Relaxed structures: amorphous Hf59La22Ti19 oxide

A learned potential made each cell by melting and quenching, and DFT then relaxed it at 0 K.

A cell of the glass, with its volume free (Hf21La8O68Ti7), relaxed in r2SCAN+rVV10:
104
Lattice="11.1479 0 0 0 11.1479 0 0 0 11.1479" pbc="T T T"
O -0.001 3.24 0.074
Ti 2.884 9.737 0.122
O 7.273 2.441 0.205
O 7.553 10.771 0.238
Ti 0.875 5.032 0.267
O 5.221 4.226 0.822
La 3.333 2.745 0.879
Hf 9.256 3.439 0.902
O 3.226 0.159 1.038
O 1.923 8.459 0.954
O 9.337 1.363 1.061
O 7.788 4.952 1.081
O 0.035 10.737 1.143
O 10.525 5.024 1.551
Hf 7.272 0.981 1.692
O 5.267 6.74 1.691
O 10.454 7.716 1.732
O 7.813 7.99 1.714
O 1.939 4.768 1.838
O 5.294 1.438 2.026
Ti 0.467 9.061 1.98
Ti 6.318 5.01 2.237
O 4.237 9.069 2.252
Ti 4.422 10.861 2.517
O 1.022 2.1 2.577
Hf 10.534 0.837 2.725
O 6.311 10.402 2.816
O 6.991 3.246 2.923
Hf 6.101 8.219 2.902
O 3.316 2.652 3.141
O 9.855 3.029 3.056
La 2.851 6.83 3.119
Ti 9.133 8.202 3.057
Hf 0.501 4.088 3.155
O 10.079 9.796 3.213
O 8.465 0.759 3.407
O 4.831 4.725 3.486
O 1.406 8.717 3.514
O 6.94 6.194 3.573
Hf 5.187 2.718 3.881
O 3.764 0.171 4.116
O 7.685 8.736 4.225
O 0.995 5.672 4.309
O 0.406 0.511 4.449
O 9.85 7.233 4.384
Hf 2.123 1.634 4.48
O 4.875 7.68 4.454
Hf 7.364 10.633 4.79
O 6.298 1.24 4.909
La 8.373 2.837 4.94
O 1.161 3.279 5.08
Hf 5.538 5.799 5.106
O 3.358 5.926 5.338
La 0.141 9.508 5.427
O 6.255 3.849 5.539
O 4.092 2.471 5.611
O 5.783 10.026 5.901
O 8.898 10.961 6.038
O 9.279 4.807 6.094
Hf 1.817 4.977 6.118
Hf 8.996 6.777 6.125
Hf 4.633 0.518 6.207
O 7.017 6.862 6.209
O 2.517 0.622 6.259
La 4.11 8.266 6.838
O 10.261 8.051 6.961
O 1.931 9.016 7.038
O 5.097 5.567 7.118
O 8.952 2.284 7.28
Hf 5.122 3.431 7.329
O 3.043 3.91 7.403
O 0.071 10.965 7.493
Ti 9.509 0.547 7.653
O 5.576 1.498 7.72
O 1.789 6.182 7.776
O 4.09 10.444 7.877
Hf 2.08 10.938 8.031
O 11.126 3.857 8.081
Hf 9.12 4.195 8.097
Hf 6.561 6.514 8.218
O 6.983 4.159 8.313
O 8.664 6.275 8.273
O 6.362 8.479 8.384
La 0.458 8.007 8.82
O 4.382 6.922 8.918
O 8.44 10.857 8.852
Hf 3.163 5.239 8.994
O 2.194 1.383 9.243
La 6.155 10.53 9.201
Hf 0.652 2.588 9.416
O 4.75 3.92 9.405
O 10.357 1.177 9.545
O 1.913 9.773 9.751
O 8.869 4.215 10.144
O 2.015 3.995 10.206
O 6.536 6.241 10.302
O 9.93 8.984 10.325
Hf 6.612 4.092 10.439
O 0.091 6.256 10.38
O 4.539 9.125 10.703
Hf 9.503 10.88 10.71
O 2.987 6.198 10.908
Hf 4.718 7.128 10.919
La 8.995 6.854 11.092

A cell of the glass, with its volume free (Hf21La8O66Ti6), relaxed in r2SCAN+rVV10:
101
Lattice="11.0481 0 0 0 11.0481 0 0 0 11.0481" pbc="T T T"
O 10.656 5.902 0.048
Hf 1.261 4.733 0.052
Hf 0.199 7.835 0.055
Hf 9.129 4.547 0.202
O 6.668 6.655 0.182
O 3.799 10.574 0.158
O 10.779 3.359 0.646
Hf 1.794 10.636 0.554
O 7.206 3.784 0.785
O 10.893 0.226 0.929
O 4.723 5.283 1.126
O 6.399 9.704 1.108
O 6.425 1.405 1.165
O 9.749 8.317 1.267
O 1.479 8.758 1.526
La 8.63 10.571 1.655
O 8.702 5.522 1.948
La 3.326 6.927 1.901
Hf 6.496 5.552 1.959
O 1.526 5.114 2.054
O 2.285 0.435 2.284
La 4.745 0.029 2.36
O 7.019 7.568 2.525
O 8.909 1.818 2.565
Ti 7.216 2.437 2.551
La 0.423 1.925 2.75
Hf 9.002 7.317 2.844
O 4.429 8.805 3.084
O 6.786 4.092 3.484
O 5.281 6.168 3.549
O 9.399 9.222 3.632
O 6.336 1.309 3.655
La 0.894 9.145 3.923
Ti 5.814 8.083 3.984
Hf 1.017 5.253 4.088
O 10.52 6.666 4.093
O 2.256 6.869 4.115
O 1.949 3.394 4.222
O 0.361 0.427 4.495
O 6.76 9.526 4.536
O 8.019 7.076 4.781
O 10.505 4.249 5.093
O 3.445 1.026 5.225
Hf 5.857 4.996 5.15
Hf 3.378 3.018 5.57
O 5.392 3.087 5.603
Hf 8.546 9.03 5.553
O 8.693 0.049 5.673
O 3.9 5.102 5.687
O 2.599 8.926 5.661
Hf 9.295 5.779 5.803
O 5.16 7.455 5.766
La 6.529 0.944 5.976
O 10.609 9.279 5.987
O 1.337 5.569 6.175
Hf 2.901 6.91 6.161
Hf 10.551 0.399 6.286
O 7.485 4.994 6.387
Hf 3.073 10.672 6.591
O 5.064 10.278 6.679
O 9.325 7.422 7.073
O 10.931 2.091 7.238
O 8.106 2.369 7.158
Hf 0.489 3.958 7.209
O 2.512 3.293 7.323
O 7.42 9.309 7.279
O 1.168 10.673 7.373
Hf 5.453 8.467 7.546
O 9.757 4.79 7.565
O 1.636 7.587 7.818
Hf 0.159 8.929 7.935
Ti 8.034 3.857 7.987
O 3.539 1.035 8.057
O 3.977 6.927 8.088
O 9.783 10.605 8.3
O 6.64 7.057 8.446
O 3.581 9.448 8.462
O 6.475 0.811 8.779
O 6.399 3.729 8.911
Ti 8.448 7.21 8.855
Hf 7.877 10.367 9.006
O 0.813 3.693 9.244
Hf 2.834 2.579 9.254
Ti 2.868 7.942 9.345
Hf 4.605 0.057 9.437
O 10.218 7.948 9.389
O 5.904 9.519 9.383
O 8.498 5.63 9.627
La 10.515 1.544 9.791
O 8.717 3.083 9.765
La 5.138 5.463 9.825
O 1.328 9.221 9.922
O 8.023 8.681 10.128
O 4.668 2.016 10.177
O 1.783 1.256 10.304
Hf 6.816 2.204 10.348
O 3.082 4.244 10.319
O 8.343 0.603 10.535
O 4.336 7.814 10.626
O 1.96 6.708 10.663
Ti 6.234 8.411 10.946

A cell of the glass, with its volume free (Hf20La8O66Ti7), relaxed in r2SCAN+rVV10:
101
Lattice="10.8891 0 0 0 10.8891 0 0 0 10.8891" pbc="T T T"
O 3.965 0.164 0.044
O 8.212 2.004 0.017
O 8.941 7.752 0.444
O 6.77 9.675 0.409
O 5.726 1.839 0.742
O 6.09 5.429 0.832
Hf 0 8.062 1.004
La 1.601 0.149 1.108
Hf 7.047 3.536 1.055
O 3.815 3.71 1.069
O 8.682 4.803 1.094
Hf 4.232 5.689 1.539
Hf 5.473 10.737 1.546
Hf 9.175 1.014 1.552
O 2.351 6.679 1.614
O 3.828 9.266 1.649
O 9.727 9.77 1.845
Hf 7.86 8.857 2.117
O 0.538 4.118 2.372
O 7.442 0.324 2.455
O 2.635 1.773 2.489
O 1.327 8.992 2.452
O 10.804 1.427 2.569
O 8.265 2.675 2.573
O 10.656 6.789 2.636
O 5.795 3.511 2.831
Ti 3.985 3.038 2.858
Ti 1.256 5.705 2.855
O 6.034 9.23 2.894
O 7.676 7.054 3.007
Ti 3.053 8.284 2.966
O 4.956 1.09 3.237
O 3.191 4.743 3.186
O 4.441 6.933 3.194
La 8.902 5.308 3.643
Hf 1.042 2.592 3.69
Hf 6.837 1.855 3.818
O 1.967 7.061 4.218
O 8.445 9.241 4.294
O 1.445 0.516 4.534
La 0.003 8.82 4.451
O 3.442 9.43 4.509
Hf 3.501 0.642 4.651
O 3.004 2.683 4.725
O 1.107 4.675 4.676
La 6.135 7.829 4.723
O 7.515 3.526 4.912
Hf 3.222 5.69 5.128
O 7.906 1.002 5.278
O 4.958 4.606 5.324
O 10.053 6.883 5.313
O 10.738 2.411 5.449
O 5.193 1.396 5.81
O 7.469 6.092 5.886
O 6.201 9.898 5.905
Ti 8.21 10.013 5.893
O 4.063 7.275 6.038
O 9.955 10.626 6.126
Hf 8.787 2.517 6.29
Ti 6.507 4.624 6.286
O 9.424 4.469 6.422
Hf 0.85 0.637 6.501
O 2.994 0.348 6.615
Hf 0.56 4.248 6.56
O 1.224 9.297 6.556
Hf 3.209 8.956 6.662
O 2.504 4.983 6.88
O 8.202 8.444 6.932
Hf 9.255 6.603 7.074
Ti 5.609 0.152 7.226
La 3.921 3.012 7.159
O 7.081 3.067 7.332
O 1.225 2.534 7.559
O 5.52 5.12 7.787
O 0.118 5.74 7.872
O 4.554 9.719 7.976
O 7.271 0.12 8.084
O 9.277 1.996 8.214
O 2.451 8.056 8.409
O 0.641 0.047 8.477
O 10.187 8.163 8.48
Ti 0.795 9.073 8.605
O 5.211 1.585 8.742
O 8.175 6.088 8.985
Hf 7.321 2.029 9.08
O 3.561 3.756 9.267
La 2.043 5.534 9.344
La 7.967 8.867 9.347
Hf 0.207 1.978 9.446
O 6.041 7.727 9.374
Hf 6.005 5.748 9.595
O 6.727 3.796 9.904
O 10.705 3.892 9.872
La 4.081 8.753 10.097
O 2.005 1.857 10.361
Hf 9.549 5.449 10.375
O 4.071 6.321 10.444
Hf 4.033 2.192 10.453
O 1.138 9.093 10.497
O 0.324 6.433 10.743
O 10.456 0.741 10.864

A cell of the glass, with its volume free (Hf21La8O68Ti7), relaxed in r2SCAN+rVV10:
104
Lattice="11.0581 0 0 0 11.0581 0 0 0 11.0581" pbc="T T T"
O 2.114 2.599 0.245
O 8.725 3.477 0.281
O 2.395 6.255 0.263
Ti 4.605 8.84 0.48
O 4.859 4.317 0.795
O 6.298 9.683 0.852
O 7.046 6.644 0.988
O 0.093 8.899 1.207
Hf 1.852 9.91 1.398
O 9.411 1.103 1.619
O 4.421 7.506 1.641
O 6.745 1.275 1.843
O 4.025 10.358 1.825
O 8.295 8.711 1.906
Hf 8.033 10.682 1.855
La 9.714 6.872 1.969
Ti 1.938 2.596 2.115
O 0.133 2.862 2.085
Hf 8.329 2.851 2.116
O 2.783 4.363 2.147
O 1.397 0.624 2.337
O 4.052 2.042 2.305
Hf 2.341 6.598 2.253
O 0.577 5.804 2.396
O 6.566 3.657 2.823
O 8.879 4.698 2.808
O 2.077 8.478 2.785
Hf 4.952 0.423 3.134
Hf 4.58 3.937 3.061
La 6.256 8.031 3.143
Hf 10.683 1.018 3.394
O 6.586 10.377 3.561
O 9.186 10.737 3.647
Ti 7.358 5.07 3.909
O 5.332 5.719 3.919
O 9.396 2.44 3.975
O 1.723 2.786 4.047
O 8.015 6.775 4.003
La 10.919 4.344 4.245
O 2.575 6.18 4.33
O 10.459 6.951 4.446
O 3.729 0.063 4.735
O 4.282 2.999 4.848
O 4.558 8.334 4.981
O 0.557 0.828 5.173
O 7.216 1.453 5.176
O 7.858 4.273 5.339
Ti 4.078 6.607 5.325
Hf 7.891 10.592 5.341
Hf 2.703 1.795 5.445
O 7.304 8.612 5.437
Ti 9.012 7.616 5.59
Hf 0.973 7.14 5.682
O 1.225 9.213 5.76
O 9.602 9.425 5.867
Ti 8.461 2.542 6.019
Hf 3.192 9.557 6.058
O 0.988 5.217 6.25
O 10.225 3.212 6.422
O 2.844 7.482 6.641
O 9.145 0.683 6.706
O 5.077 5.913 6.659
Hf 11.044 10.642 6.654
O 2.409 2.915 7.048
O 8.238 6.677 6.954
O 10.539 7.355 6.969
O 2.149 0.12 7.093
O 4.49 1.337 7.3
O 6.871 10.487 7.263
O 7.489 3.054 7.527
La 5.149 3.73 7.541
La 6.321 7.884 7.531
Hf 0.586 3.934 7.74
O 4.377 9.465 7.683
Ti 5.25 0.008 8.253
Hf 2.636 1.478 8.642
O 10.398 10.432 8.586
Hf 9.489 6.816 8.674
Hf 8.382 11.019 8.668
O 0.759 2.146 8.792
O 9.998 4.82 8.77
O 8.15 8.683 8.869
O 1.737 4.898 9.146
La 2.554 7.239 9.173
O 0.328 7.812 9.246
O 8.992 1.772 9.327
Hf 8.31 3.695 9.319
O 3.813 2.96 9.39
O 7.603 5.875 9.38
O 6.548 0.515 9.512
O 4.345 5.579 9.492
O 3.966 0.288 9.659
O 6.364 3.667 9.837
O 5.617 7.902 10.128
Hf 10.634 9.291 10.367
Hf 2.974 4.427 10.719
Hf 5.983 5.577 10.657
O 9.419 7.462 10.711
O 8.766 10.243 10.823
O 0.919 10.801 10.759
La 10.812 1.781 10.852
Hf 7.56 8.333 10.902
O 2.91 8.971 10.896
La 5.252 1.852 11.024

A cell of the glass, with its volume free (Hf21La8O66Ti6), relaxed in r2SCAN+rVV10:
101
Lattice="11.0532 0 0 0 11.0532 0 0 0 11.0532" pbc="T T T"
O 4.033 3.359 0.208
O 10.862 0.223 0.291
O 2.706 0.748 0.409
O 8.839 8.145 0.641
Hf 10.477 9.268 0.632
O 5.333 5.446 0.899
La 6.718 9.584 0.884
Hf 0.614 5.656 0.953
Hf 7.761 6.404 1.014
O 9.59 2.506 1.368
Hf 5.786 3.405 1.394
O 9.73 5.569 1.398
Hf 2.546 2.572 1.453
O 7.653 4.388 1.563
Ti 3.025 9.45 1.808
O 3.7 7.812 1.938
O 1.004 9.222 1.894
Ti 10.401 1.025 2
O 4.598 10.485 1.982
O 1.533 4.22 2.098
O 9.539 10.346 2.185
O 1.07 1.443 2.486
O 6.791 1.948 2.503
O 4.222 2.336 2.612
O 6.76 7.266 2.554
Hf 4.932 6.461 2.769
O 0.952 6.65 2.764
O 7.089 10.428 3.082
Hf 5.511 0.618 3.346
O 5.737 4.498 3.255
La 8.486 3.347 3.471
O 2.54 9.736 3.697
O 9.802 1.159 3.835
Hf 0.946 8.392 3.808
O 3.375 5.488 3.924
Hf 1.346 5.076 4.052
Hf 8.713 10.449 4.179
O 10.747 3.764 4.262
Hf 4.32 3.676 4.423
O 2.391 3.176 4.515
O 4.907 7.658 4.479
O 10.164 8.932 4.457
O 10.343 6.173 4.835
La 0.798 1.652 4.971
O 5.314 2.001 4.973
O 5.437 10.498 5.102
O 1.966 7.567 5.304
O 7.864 9.014 5.469
O 7.948 0.805 5.629
Ti 6.258 8.018 5.552
O 8.475 3.772 5.902
O 7.284 6.492 5.853
Hf 9.292 7.516 5.913
La 3.384 9.594 5.879
Ti 10.301 4.613 5.991
O 4.982 4.664 6.064
O 1.216 10.645 6.056
O 1.176 4.874 6.192
Hf 5.986 0.895 6.503
O 10.663 2.807 6.896
Hf 6.737 4.706 6.927
La 3.15 6.228 6.866
O 5.218 8.107 7.053
O 9.495 5.761 7.214
O 10.502 8.397 7.167
Hf 8.789 1.997 7.271
O 6.712 2.739 7.337
O 4.305 0.324 7.373
O 9.731 0.104 7.642
Hf 0.488 10.023 7.773
O 7.269 0.574 8.215
O 8.023 8.074 8.212
O 2.235 8.999 8.247
O 3.343 4.358 8.512
O 1.298 6.4 8.504
La 1.133 3.931 8.638
O 6.009 5.488 8.599
O 1.481 0.577 8.794
Hf 8.436 9.999 8.777
Hf 6.144 7.599 8.963
O 8.931 2.565 9.239
La 9.96 6.874 9.208
O 4.1 7.059 9.297
O 6.161 9.567 9.373
La 4.02 10.743 9.54
O 10.287 9.392 9.577
Hf 2.233 7.606 9.864
Ti 7.182 1.381 9.994
Hf 4.256 5.094 10.126
O 8.206 5.59 10.206
O 10.765 4.756 10.275
Ti 1.205 0.998 10.499
O 8.225 10.981 10.562
O 5.703 0.809 10.749
O 6.951 3.058 10.744
O 1.279 2.754 10.777
Hf 8.954 3.878 10.926
O 2.485 5.758 10.892
O 6.439 7.519 10.907
O 2.836 9.241 10.944
O 0.479 7.506 11.027

A cell of the glass, with its volume free (Hf20La6O63Ti7), relaxed in r2SCAN+rVV10:
96
Lattice="10.7652 0 0 0 10.7652 0 0 0 10.7652" pbc="T T T"
O 0.743 7.072 0.18
O 8.259 8.227 0.231
O 8.898 5.759 0.401
Hf 4.897 0.293 0.571
O 6.348 6.385 0.799
Hf 8.23 10.227 0.769
Hf 10.667 1.291 0.885
O 3.683 5.584 0.949
O 5.458 2.185 0.978
O 4.068 9.126 0.972
La 0.484 4.928 1.197
O 10.41 10.08 1.361
O 8.703 1.321 1.542
O 7.379 3.854 1.687
O 3.299 0.623 1.872
O 6.491 0.019 2.027
Hf 7.978 6.994 2.049
La 3.648 3.233 2.109
O 1.012 2.402 2.228
Ti 4.808 6.449 2.174
Hf 7.082 2.057 2.421
O 8.275 9.019 2.665
O 9.832 6.614 2.833
O 6.179 7.678 2.832
O 1.455 8.431 2.795
Hf 3.107 9.581 2.85
O 3.724 7.548 3.148
O 5.024 5.039 3.241
O 1.767 5.102 3.161
O 5.492 2.569 3.624
Hf 6.461 9.482 3.636
La 10.364 9.348 3.697
O 7.713 5.746 3.848
Ti 1.235 1.653 3.917
O 10.105 0.993 4.092
O 8.011 2.904 4.096
Hf 2.037 6.838 4.08
O 4.577 10.173 4.106
O 3.028 2.304 4.197
O 1.729 10.639 4.226
Hf 6.43 4.222 4.61
Ti 9.416 5.968 4.608
O 6.831 0.498 4.698
Hf 4.766 1.289 5.079
O 0.192 7.085 5.095
O 0.715 2.613 5.342
Hf 9.43 2.325 5.44
O 9.796 4.436 5.432
O 7.148 8.711 5.392
O 3.089 6.012 5.549
O 2.609 8.502 5.509
O 5.922 5.79 5.936
O 4.991 3.247 6.017
La 2.602 3.866 6.105
O 8.78 6.676 6.275
O 3.178 0.946 6.369
O 10.649 9.333 6.374
Hf 1.848 10.202 6.419
O 7.475 3.844 6.452
Ti 6.806 7.145 6.636
Hf 7.14 10.393 6.568
O 8.728 0.871 6.751
O 5.44 0.475 6.938
Ti 10.627 7.495 7.022
Hf 3.349 7.344 7.135
O 5.327 8.097 7.324
O 1.378 6.762 7.448
Hf 8.969 4.671 7.569
O 0.691 0.703 7.738
O 10.354 3.259 7.704
Hf 5.823 4.261 7.804
O 3.929 5.237 7.847
O 2.636 9.202 7.937
O 8.023 9.247 7.951
Ti 4.143 1.354 8.151
O 2.762 2.633 8.179
Hf 9.767 10.449 8.172
O 7.018 6.258 8.273
O 9.891 6.229 8.442
O 5.434 2.463 8.586
O 10.655 8.722 8.857
O 7.772 3.914 8.992
Hf 0.961 2.514 9.058
O 3.541 7.215 9.407
O 3.919 0.247 9.581
La 5.926 8.075 9.684
O 5.302 4.719 9.848
Ti 3.513 5.366 9.782
O 9.292 0.319 9.974
O 2.018 4.281 10.049
Hf 9.826 7.318 10.076
La 2.058 9.174 10.174
O 1.298 0.914 10.283
O 6.52 10.17 10.363
O 10.484 3.043 10.625
Hf 7.16 4.666 10.73
